Relaxed structures: Fm-3m LiF(100) on Fm-3m SrF2(111)

9 cells of LiF(100) on 5 of SrF2(111), with [001] along [10-1]; the film is strained by +2.9% and −0.9% in the plane and −0.4% along its normal. The learned potential PET-MAD placed the film on the substrate, for up to three pairs of terminations. DFT then relaxed up to 6 Å on each side of the interface, with the rest of the substrate held and the rest of the film rigid, and the same atoms of each slab alone.

The interface (141 F, 81 Li and 30 Sr atoms), relaxed in r2SCAN+rVV10:
252
Lattice="4.0827 0 0 -2.0414 17.6788 0 0 0 50.4" pbc="T T F"
F 0.004 0.002 7.015
F 2.046 3.538 7.015
F 0.004 7.074 7.015
F 2.046 10.609 7.015
F 0.004 14.145 7.015
Sr 2.043 1.178 7.831
Sr 0.002 4.714 7.831
Sr 2.043 8.249 7.831
Sr 0.002 11.785 7.831
Sr 2.043 15.321 7.831
F 0.004 2.357 8.669
F 2.045 5.893 8.669
F 0.004 9.428 8.669
F 2.045 12.964 8.669
F 0.004 16.5 8.669
F 2.043 1.18 10.307
F 0.001 4.716 10.307
F 2.043 8.252 10.307
F 0.001 11.787 10.307
F 2.043 15.323 10.307
Sr -0.002 2.357 11.147
Sr 2.039 5.893 11.147
Sr -0.002 9.429 11.147
Sr 2.039 12.965 11.147
Sr -0.002 16.5 11.147
F 0 0 11.983
F 2.041 3.536 11.983
F 0 7.072 11.983
F 2.041 10.607 11.983
F 0 14.143 11.983
F 0 2.357 13.65
F 2.041 5.893 13.65
F 0 9.429 13.65
F 2.041 12.964 13.65
F 0 16.5 13.65
Sr 0 0 14.484
Sr 2.041 3.536 14.484
Sr 0 7.072 14.484
Sr 2.041 10.607 14.484
Sr 0 14.143 14.484
F 2.041 1.179 15.317
F 0 4.714 15.317
F 2.041 8.25 15.317
F 0 11.786 15.317
F 2.041 15.322 15.317
F 0 0 16.984
F 2.041 3.536 16.984
F 0 7.072 16.984
F 2.041 10.607 16.984
F 0 14.143 16.984
Sr 2.041 1.179 17.817
Sr 0 4.714 17.817
Sr 2.041 8.25 17.817
Sr 0 11.786 17.817
Sr 2.041 15.322 17.817
F 0 2.357 18.651
F 2.041 5.893 18.651
F 0 9.429 18.651
F 2.041 12.964 18.651
F 0 16.5 18.651
F 2.041 1.179 20.317
F 0 4.714 20.317
F 2.041 8.25 20.317
F 0 11.786 20.317
F 2.041 15.322 20.317
Sr 0.001 2.356 21.139
Sr 2.041 5.891 21.143
Sr 0 9.43 21.147
Sr 2.042 12.966 21.147
Sr 0 16.5 21.155
F 2.042 3.54 21.97
F 0.001 7.061 21.994
F 2.042 10.607 21.975
F 0.001 14.149 21.992
F -2.041 17.676 21.992
F 0.003 2.337 23.602
F 2.043 5.877 23.638
F 0.002 9.439 23.611
F 2.044 12.929 23.621
F 0.001 16.557 23.65
Sr 0.001 0.022 24.464
Sr 2.044 3.537 24.454
Sr 0.002 7.062 24.454
Sr 2.043 10.61 24.453
Sr 0.002 14.128 24.473
F 2.043 8.26 25.134
F 2.043 15.29 25.127
F 2.045 1.263 25.314
F 0.004 4.617 25.26
F 0.004 11.76 25.288
F 2.052 3.962 27.214
Li 0.009 4.064 27.2
Li 0.011 11.745 27.209
F 0.013 13.849 27.244
Li 2.053 1.77 27.251
F 0.011 1.846 27.376
F 2.052 11.727 27.351
F 0.015 6.049 27.479
F 0.013 9.768 27.491
Li 2.05 13.838 27.482
Li 2.051 5.962 27.597
Li 2.054 9.741 27.642
F 0.014 17.572 27.612
Li 0.006 7.908 27.742
F 2.059 7.856 27.725
Li 0.012 15.724 27.677
F 2.057 15.75 27.7
Li -2.025 17.631 27.759
Li 0.013 2.007 29.386
F 2.054 1.972 29.438
F 0.013 3.937 29.374
Li 2.054 3.885 29.388
F 0.013 11.806 29.435
Li 2.054 11.79 29.413
F 2.055 5.847 29.504
Li 0.013 5.869 29.497
Li 0.015 9.87 29.513
F 2.055 9.851 29.536
Li 0.014 13.715 29.511
F 2.055 13.716 29.453
F 0.014 0.019 29.592
Li 2.057 0.022 29.552
Li 2.054 7.847 29.597
F 0.015 7.868 29.603
F 0.014 15.666 29.578
Li 2.056 15.694 29.58
Li 0.013 0.026 31.509
F 2.056 0.005 31.503
F 0.014 1.985 31.469
Li 2.054 1.978 31.457
Li 0.012 3.915 31.457
F 2.056 3.918 31.457
F 0.014 5.871 31.481
Li 2.054 5.858 31.485
F 2.056 7.85 31.514
Li 0.013 7.854 31.517
F 0.014 9.838 31.494
Li 2.055 9.838 31.498
Li 0.013 11.785 31.474
F 2.055 11.792 31.475
F 0.014 13.73 31.484
Li 2.055 13.728 31.491
Li 0.014 15.706 31.512
F 2.056 15.694 31.509
Li 0.014 1.961 33.469
F 2.056 1.961 33.469
F 0.014 3.925 33.469
Li 2.056 3.925 33.469
Li 0.014 5.89 33.469
F 2.056 5.89 33.469
F 0.014 7.854 33.469
Li 2.056 7.854 33.469
Li 0.014 9.818 33.469
F 2.056 9.818 33.469
F 0.014 11.783 33.469
Li 2.056 11.783 33.469
Li 0.014 13.747 33.469
F 2.056 13.747 33.469
F 0.014 15.711 33.469
Li 2.056 15.711 33.469
F -2.027 17.676 33.469
Li 0.014 17.676 33.469
F 0.014 1.961 35.445
Li 2.056 1.961 35.445
Li 0.014 3.925 35.445
F 2.056 3.925 35.445
F 0.014 5.89 35.445
Li 2.056 5.89 35.445
Li 0.014 7.854 35.445
F 2.056 7.854 35.445
F 0.014 9.818 35.445
Li 2.056 9.818 35.445
Li 0.014 11.783 35.445
F 2.056 11.783 35.445
F 0.014 13.747 35.445
Li 2.056 13.747 35.445
Li 0.014 15.711 35.445
F 2.056 15.711 35.445
Li -2.027 17.676 35.445
F 0.014 17.676 35.445
Li 0.014 1.961 37.421
F 2.056 1.961 37.421
F 0.014 3.925 37.421
Li 2.056 3.925 37.421
Li 0.014 5.89 37.421
F 2.056 5.89 37.421
F 0.014 7.854 37.421
Li 2.056 7.854 37.421
Li 0.014 9.818 37.421
F 2.056 9.818 37.421
F 0.014 11.783 37.421
Li 2.056 11.783 37.421
Li 0.014 13.747 37.421
F 2.056 13.747 37.421
F 0.014 15.711 37.421
Li 2.056 15.711 37.421
F -2.027 17.676 37.421
Li 0.014 17.676 37.421
F 0.014 1.961 39.397
Li 2.056 1.961 39.397
Li 0.014 3.925 39.397
F 2.056 3.925 39.397
F 0.014 5.89 39.397
Li 2.056 5.89 39.397
Li 0.014 7.854 39.397
F 2.056 7.854 39.397
F 0.014 9.818 39.397
Li 2.056 9.818 39.397
Li 0.014 11.783 39.397
F 2.056 11.783 39.397
F 0.014 13.747 39.397
Li 2.056 13.747 39.397
Li 0.014 15.711 39.397
F 2.056 15.711 39.397
Li -2.027 17.676 39.397
F 0.014 17.676 39.397
Li 0.023 1.962 41.387
F 2.056 1.961 41.375
F 0.015 3.925 41.375
Li 2.064 3.926 41.387
Li 0.022 5.891 41.387
F 2.056 5.89 41.375
F 0.015 7.854 41.375
Li 2.064 7.855 41.387
Li 0.022 9.819 41.387
F 2.056 9.818 41.375
F 0.015 11.783 41.375
Li 2.064 11.783 41.387
Li 0.023 13.748 41.387
F 2.056 13.747 41.375
F 0.015 15.711 41.375
Li 2.064 15.712 41.387
F -2.027 17.676 41.375
Li 0.022 17.676 41.387
Li 2.059 1.96 43.312
Li 0.018 3.924 43.312
Li 2.059 5.888 43.312
Li 0.018 7.852 43.312
Li 2.059 9.817 43.312
Li 0.018 11.781 43.312
Li 2.059 13.745 43.312
Li 0.018 15.71 43.312
Li -2.024 17.674 43.312
F 0.017 1.962 43.392
F 2.058 3.926 43.392
F 0.017 5.891 43.392
F 2.058 7.855 43.392
F 0.017 9.819 43.392
F 2.058 11.783 43.392
F 0.017 13.748 43.392
F 2.058 15.712 43.392
F 0.017 17.676 43.392

The strained slab of Fm-3m LiF(100) alone (81 F and 81 Li atoms), relaxed in r2SCAN+rVV10:
162
Lattice="4.0827 0 0 -2.0414 17.6788 0 0 0 30.24" pbc="T T F"
F 0.019 1.961 7.187
Li 2.061 1.96 7.247
Li 0.018 3.924 7.247
F 2.06 3.925 7.188
F 0.019 5.889 7.188
Li 2.059 5.888 7.247
Li 0.018 7.853 7.247
F 2.061 7.854 7.187
F 0.019 9.818 7.187
Li 2.061 9.816 7.247
Li 0.019 11.781 7.247
F 2.06 11.782 7.188
F 0.019 13.746 7.188
Li 2.062 13.745 7.247
Li 0.02 15.71 7.247
F 2.06 15.711 7.188
Li -2.021 17.672 7.247
F 0.018 17.674 7.187
Li 0.018 1.96 9.176
F 2.06 1.961 9.189
F 0.019 3.926 9.19
Li 2.059 3.924 9.177
Li 0.019 5.889 9.178
F 2.06 5.89 9.19
F 0.019 7.854 9.19
Li 2.059 7.853 9.178
Li 0.017 9.817 9.178
F 2.06 9.818 9.19
F 0.019 11.782 9.19
Li 2.058 11.782 9.177
Li 0.019 13.746 9.178
F 2.06 13.747 9.19
F 0.019 15.711 9.19
Li 2.059 15.71 9.178
F -2.023 17.675 9.189
Li 0.018 17.674 9.178
F 0.018 1.961 11.166
Li 2.059 1.961 11.167
Li 0.017 3.925 11.167
F 2.059 3.926 11.166
F 0.018 5.89 11.166
Li 2.058 5.889 11.167
Li 0.016 7.854 11.167
F 2.06 7.854 11.167
F 0.018 9.819 11.166
Li 2.058 9.818 11.167
Li 0.016 11.782 11.167
F 2.06 11.783 11.167
F 0.018 13.747 11.167
Li 2.059 13.747 11.167
Li 0.018 15.711 11.167
F 2.059 15.712 11.166
Li -2.024 17.675 11.167
F 0.018 17.676 11.166
Li 0.017 1.962 13.146
F 2.058 1.962 13.146
F 0.017 3.926 13.146
Li 2.058 3.926 13.146
Li 0.017 5.891 13.146
F 2.058 5.891 13.146
F 0.017 7.855 13.146
Li 2.058 7.855 13.146
Li 0.017 9.819 13.146
F 2.058 9.819 13.146
F 0.017 11.783 13.146
Li 2.058 11.783 13.146
Li 0.017 13.748 13.146
F 2.058 13.748 13.146
F 0.017 15.712 13.146
Li 2.058 15.712 13.146
F -2.024 17.676 13.146
Li 0.017 17.676 13.146
F 0.017 1.962 15.122
Li 2.058 1.962 15.122
Li 0.017 3.926 15.122
F 2.058 3.926 15.122
F 0.017 5.891 15.122
Li 2.058 5.891 15.122
Li 0.017 7.855 15.122
F 2.058 7.855 15.122
F 0.017 9.819 15.122
Li 2.058 9.819 15.122
Li 0.017 11.783 15.122
F 2.058 11.783 15.122
F 0.017 13.748 15.122
Li 2.058 13.748 15.122
Li 0.017 15.712 15.122
F 2.058 15.712 15.122
Li -2.024 17.676 15.122
F 0.017 17.676 15.122
Li 0.017 1.962 17.098
F 2.058 1.962 17.098
F 0.017 3.926 17.098
Li 2.058 3.926 17.098
Li 0.017 5.891 17.098
F 2.058 5.891 17.098
F 0.017 7.855 17.098
Li 2.058 7.855 17.098
Li 0.017 9.819 17.098
F 2.058 9.819 17.098
F 0.017 11.783 17.098
Li 2.058 11.783 17.098
Li 0.017 13.748 17.098
F 2.058 13.748 17.098
F 0.017 15.712 17.098
Li 2.058 15.712 17.098
F -2.024 17.676 17.098
Li 0.017 17.676 17.098
F 0.017 1.962 19.074
Li 2.058 1.962 19.074
Li 0.017 3.926 19.074
F 2.058 3.926 19.074
F 0.017 5.891 19.074
Li 2.058 5.891 19.074
Li 0.017 7.855 19.074
F 2.058 7.855 19.074
F 0.017 9.819 19.074
Li 2.058 9.819 19.074
Li 0.017 11.783 19.074
F 2.058 11.783 19.074
F 0.017 13.748 19.074
Li 2.058 13.748 19.074
Li 0.017 15.712 19.074
F 2.058 15.712 19.074
Li -2.024 17.676 19.074
F 0.017 17.676 19.074
Li 2.066 -0.002 21.064
Li 0.025 1.963 21.064
F 2.059 1.962 21.052
F 0.017 3.926 21.052
Li 2.066 3.927 21.064
Li 0.025 5.891 21.064
F 2.059 5.891 21.052
F 0.017 7.855 21.052
Li 2.067 7.856 21.064
Li 0.025 9.82 21.064
F 2.059 9.819 21.052
F 0.017 11.783 21.052
Li 2.067 11.784 21.064
Li 0.025 13.748 21.064
F 2.059 13.748 21.052
F 0.017 15.712 21.052
Li 2.067 15.713 21.064
F -2.024 17.676 21.052
Li 2.062 1.96 22.988
Li 0.02 3.925 22.988
Li 2.062 5.889 22.988
Li 0.02 7.853 22.988
Li 2.062 9.818 22.988
Li 0.02 11.782 22.988
Li 2.062 13.746 22.988
Li 0.02 15.71 22.988
Li -2.021 17.675 22.988
F 2.061 -0.002 23.069
F 0.019 1.963 23.069
F 2.061 3.927 23.069
F 0.019 5.891 23.069
F 2.061 7.856 23.069
F 0.019 9.82 23.069
F 2.061 11.784 23.069
F 0.019 13.748 23.069
F 2.061 15.713 23.069
